Relaxed surfaces of Nd2Bi2Ti3O12 (Aea2)

Miller indices refer to the conventional cell with roughly a = 5.5 Å, b = 33.4 Å, c = 5.4 Å. A slab's termination, or an adsorbate's site, needn't be the most stable one. Unless it was free, the lattice is the bulk crystal's, which may come from another functional.

A (100) slab with H added as an adsorbate (8 Bi, 1 H, 8 Nd, 48 O and 12 Ti atoms, net moment 0.3 μB), relaxed in r2SCAN with the first 53 atoms held:
77
Lattice="5.3888 0 0 -2.6944 16.5062 0 0 0 26.3752" pbc="T T F"
O 0.347 8.041 6.646
O 1.168 13.268 6.734
O -0.747 15.738 6.712
O 1.358 3.889 6.781
O 4.584 0.33 6.943
Bi 1.93 9.068 7.482
O 2.98 6.076 7.656
Nd 2.834 14.744 7.673
Ti 2.96 0.165 7.788
Nd 0.215 2.21 7.838
Ti 2.608 4.331 7.94
O 0.521 10.566 8.049
Ti 0.393 12.378 8.002
O 2.675 1.991 8.147
Bi -0.293 6.682 8.104
O -1.139 13.066 8.901
O 4.344 3.945 9
O 4.001 8.162 9.219
O 1.253 8.182 9.299
O 1.541 12.998 9.297
O 1.34 15.955 9.274
O -1.243 16.228 9.251
O 1.643 4.118 9.476
O 0.116 1.876 10.182
O 2.838 10.567 10.256
Bi -0.225 9.535 10.452
Ti 0.094 0 10.58
Nd 2.78 2.153 10.592
Ti 0.092 4.201 10.574
Ti 2.786 12.305 10.586
Nd 0.086 14.353 10.569
Bi 2.47 6.971 10.708
O 0.143 5.939 10.904
O 2.811 14.63 10.979
O 1.46 0.381 11.935
O 4.155 0.381 11.94
O 4.138 3.589 11.92
O 3.938 8.254 11.884
O -1.217 12.515 11.909
O 1.443 3.589 11.955
O 1.244 8.254 11.991
O 1.478 12.515 11.966
O 0.116 14.63 12.896
O 2.838 5.939 12.971
Bi -0.225 6.971 13.167
Ti 2.788 0 13.295
Nd 0.086 2.153 13.284
Ti 2.786 4.201 13.301
Ti 0.092 12.305 13.289
Nd 2.78 14.353 13.306
Bi 2.47 9.535 13.423
O 0.143 10.567 13.619
O 2.811 1.876 13.694
O 4.277 4.047 14.488
O 3.93 8.174 14.595
O -1.149 13.029 14.646
O -1.383 15.95 14.615
O 1.295 8.184 14.672
O 1.427 16.182 14.765
O 1.591 3.937 14.928
O 1.554 13.034 14.995
O 0.017 1.887 15.729
Bi 2.388 6.706 15.766
O 3.264 10.593 15.915
Ti 3.074 12.385 15.899
Nd 2.905 2.266 16.033
Ti -0.07 4.383 15.953
Ti 0.298 0.134 16.053
Nd 0.1 14.66 16.105
O 0.222 6.146 16.21
Bi -0.737 9.031 16.403
O 1.894 0.268 16.933
O 4.176 3.775 17.167
O 3.04 8.038 17.239
O -1.653 13.398 17.191
O 2.014 15.504 17.297
H 2.622 14.856 17.701

A (100) slab (8 Bi, 8 Nd, 48 O and 12 Ti atoms), relaxed in r2SCAN with the first 53 atoms held:
76
Lattice="5.3888 0 0 -2.6944 16.5062 0 0 0 26.3752" pbc="T T F"
O 0.347 8.041 6.646
O 1.168 13.268 6.734
O -0.747 15.738 6.712
O 1.358 3.889 6.781
O 4.584 0.33 6.943
Bi 1.93 9.068 7.482
O 2.98 6.076 7.656
Nd 2.834 14.744 7.673
Ti 2.96 0.165 7.788
Nd 0.215 2.21 7.838
Ti 2.608 4.331 7.94
O 0.521 10.566 8.049
Ti 0.393 12.378 8.002
O 2.675 1.991 8.147
Bi -0.293 6.682 8.104
O -1.139 13.066 8.901
O 4.344 3.945 9
O 4.001 8.162 9.219
O 1.253 8.182 9.299
O 1.541 12.998 9.297
O 1.34 15.955 9.274
O -1.243 16.228 9.251
O 1.643 4.118 9.476
O 0.116 1.876 10.182
O 2.838 10.567 10.256
Bi -0.225 9.535 10.452
Ti 0.094 0 10.58
Nd 2.78 2.153 10.592
Ti 0.092 4.201 10.574
Ti 2.786 12.305 10.586
Nd 0.086 14.353 10.569
Bi 2.47 6.971 10.708
O 0.143 5.939 10.904
O 2.811 14.63 10.979
O 1.46 0.381 11.935
O 4.155 0.381 11.94
O 4.138 3.589 11.92
O 3.938 8.254 11.884
O -1.217 12.515 11.909
O 1.443 3.589 11.955
O 1.244 8.254 11.991
O 1.478 12.515 11.966
O 0.116 14.63 12.896
O 2.838 5.939 12.971
Bi -0.225 6.971 13.167
Ti 2.788 0 13.295
Nd 0.086 2.153 13.284
Ti 2.786 4.201 13.301
Ti 0.092 12.305 13.289
Nd 2.78 14.353 13.306
Bi 2.47 9.535 13.423
O 0.143 10.567 13.619
O 2.811 1.876 13.694
O 4.335 4.118 14.401
O 3.947 8.18 14.576
O -1.151 13 14.579
O -1.353 15.954 14.6
O 1.452 16.23 14.624
O 1.306 8.162 14.657
O 1.647 3.944 14.874
O 1.558 13.066 14.975
O -0.022 1.99 15.732
Bi 2.403 6.682 15.77
O 3.214 10.562 15.819
Ti -0.087 4.331 15.936
Ti 3.091 12.375 15.874
Nd 2.908 2.213 16.038
Ti 0.268 0.16 16.084
O 0.285 6.077 16.216
Nd 0.141 14.738 16.202
Bi -0.761 9.068 16.389
O 1.894 0.329 16.929
O 4.05 3.893 17.095
O -1.515 13.253 17.144
O 3.05 8.037 17.229
O 1.964 15.711 17.154

A (100) slab with H added as an adsorbate (8 Bi, 1 H, 8 Nd, 48 O and 12 Ti atoms, net moment 1 μB), relaxed in HSE06+D4 with the first 53 atoms held:
77
Lattice="5.3888 0 0 -2.6944 16.5062 0 0 0 26.3752" pbc="T T F"
O 0.347 8.041 6.646
O 1.168 13.268 6.734
O -0.747 15.738 6.712
O 1.358 3.889 6.781
O 4.584 0.33 6.943
Bi 1.93 9.068 7.482
O 2.98 6.076 7.656
Nd 2.834 14.744 7.673
Ti 2.96 0.165 7.788
Nd 0.215 2.21 7.838
Ti 2.608 4.331 7.94
O 0.521 10.566 8.049
Ti 0.393 12.378 8.002
O 2.675 1.991 8.147
Bi -0.293 6.682 8.104
O -1.139 13.066 8.901
O 4.344 3.945 9
O 4.001 8.162 9.219
O 1.253 8.182 9.299
O 1.541 12.998 9.297
O 1.34 15.955 9.274
O -1.243 16.228 9.251
O 1.643 4.118 9.476
O 0.116 1.876 10.182
O 2.838 10.567 10.256
Bi -0.225 9.535 10.452
Ti 0.094 0 10.58
Nd 2.78 2.153 10.592
Ti 0.092 4.201 10.574
Ti 2.786 12.305 10.586
Nd 0.086 14.353 10.569
Bi 2.47 6.971 10.708
O 0.143 5.939 10.904
O 2.811 14.63 10.979
O 1.46 0.381 11.935
O 4.155 0.381 11.94
O 4.138 3.589 11.92
O 3.938 8.254 11.884
O -1.217 12.515 11.909
O 1.443 3.589 11.955
O 1.244 8.254 11.991
O 1.478 12.515 11.966
O 0.116 14.63 12.896
O 2.838 5.939 12.971
Bi -0.225 6.971 13.167
Ti 2.788 0 13.295
Nd 0.086 2.153 13.284
Ti 2.786 4.201 13.301
Ti 0.092 12.305 13.289
Nd 2.78 14.353 13.306
Bi 2.47 9.535 13.423
O 0.143 10.567 13.619
O 2.811 1.876 13.694
O 4.213 3.962 14.474
O 3.961 8.218 14.538
O 1.328 8.187 14.63
O -1.147 13.01 14.599
O -1.386 15.966 14.557
O 1.503 3.979 14.723
O 1.429 16.102 14.658
O 1.552 12.998 14.94
O -0.059 1.848 15.714
Bi 2.359 6.669 15.739
O 3.304 10.603 15.907
Ti 3.073 12.354 15.856
Ti 0.29 0.15 16.02
Nd 2.77 2.47 16.026
Ti -0.117 4.471 16.024
Nd 0.087 14.667 16.055
O 0.277 6.268 16.234
Bi -0.725 8.952 16.376
O 1.871 0.266 16.85
O 4.003 3.911 17.146
O -1.66 13.387 17.114
O 3.03 8.015 17.178
O 2 15.484 17.215
H 2.597 14.831 17.621

A (100) slab (8 Bi, 8 Nd, 48 O and 12 Ti atoms), relaxed in HSE06+D4 with the first 53 atoms held:
76
Lattice="5.3888 0 0 -2.6944 16.5062 0 0 0 26.3752" pbc="T T F"
O 0.347 8.041 6.646
O 1.168 13.268 6.734
O -0.747 15.738 6.712
O 1.358 3.889 6.781
O 4.584 0.33 6.943
Bi 1.93 9.068 7.482
O 2.98 6.076 7.656
Nd 2.834 14.744 7.673
Ti 2.96 0.165 7.788
Nd 0.215 2.21 7.838
Ti 2.608 4.331 7.94
O 0.521 10.566 8.049
Ti 0.393 12.378 8.002
O 2.675 1.991 8.147
Bi -0.293 6.682 8.104
O -1.139 13.066 8.901
O 4.344 3.945 9
O 4.001 8.162 9.219
O 1.253 8.182 9.299
O 1.541 12.998 9.297
O 1.34 15.955 9.274
O -1.243 16.228 9.251
O 1.643 4.118 9.476
O 0.116 1.876 10.182
O 2.838 10.567 10.256
Bi -0.225 9.535 10.452
Ti 0.094 0 10.58
Nd 2.78 2.153 10.592
Ti 0.092 4.201 10.574
Ti 2.786 12.305 10.586
Nd 0.086 14.353 10.569
Bi 2.47 6.971 10.708
O 0.143 5.939 10.904
O 2.811 14.63 10.979
O 1.46 0.381 11.935
O 4.155 0.381 11.94
O 4.138 3.589 11.92
O 3.938 8.254 11.884
O -1.217 12.515 11.909
O 1.443 3.589 11.955
O 1.244 8.254 11.991
O 1.478 12.515 11.966
O 0.116 14.63 12.896
O 2.838 5.939 12.971
Bi -0.225 6.971 13.167
Ti 2.788 0 13.295
Nd 0.086 2.153 13.284
Ti 2.786 4.201 13.301
Ti 0.092 12.305 13.289
Nd 2.78 14.353 13.306
Bi 2.47 9.535 13.423
O 0.143 10.567 13.619
O 2.811 1.876 13.694
O 4.325 4.103 14.39
O 1.313 8.163 14.636
O 3.947 8.189 14.553
O -1.151 12.996 14.557
O -1.352 15.951 14.577
O 1.451 16.216 14.597
O 1.648 3.94 14.862
O 1.567 13.073 14.972
O -0.034 1.968 15.689
Bi 2.398 6.695 15.732
O 3.218 10.582 15.806
Ti -0.077 4.34 15.897
Ti 3.101 12.386 15.853
Nd 2.931 2.228 16.017
Ti 0.278 0.16 16.05
O 0.292 6.073 16.155
Nd 0.152 14.755 16.169
Bi -0.777 9.082 16.351
O 1.897 0.347 16.879
O 4.102 3.886 17.069
O -1.504 13.263 17.103
O 1.974 15.725 17.11
O 3.046 8.045 17.178
